Relaxed structures: ZrZnGa2

In ZrZnGa2, a fraction x of the Zr atoms was replaced by Hf. Every composition used one cell of 8 atoms with 2 of these sites, and the atoms and the lattice relaxed.

ZrZnGa2 (P4/mmm), relaxed in PBEsol (GPAW):
{"group": "P4/mmm", "cell": {"a": 4.045, "c": 3.964}, "sites": [["Ga", "2e", 0, 0.5, 0.5], ["Zn", "1c", 0.5, 0.5, 0], ["Zr", "1a", 0, 0, 0]]}

ZrZnGa2 (P4/mmm), relaxed in r2SCAN-L (VASP):
{"group": "P4/mmm", "cell": {"a": 4.078, "c": 3.994}, "sites": [["Ga", "2e", 0, 0.5, 0.5], ["Zn", "1c", 0.5, 0.5, 0], ["Zr", "1a", 0, 0, 0]]}

HfZrZn2Ga4 (I4/mmm), relaxed in r2SCAN-L (VASP):
{"group": "I4/mmm", "cell": {"a": 5.747, "c": 7.96}, "sites": [["Ga", "8f", 0.25, 0.25, 0.25], ["Hf", "2a", 0, 0, 0], ["Zn", "4c", 0, 0.5, 0], ["Zr", "2b", 0, 0, 0.5]]}
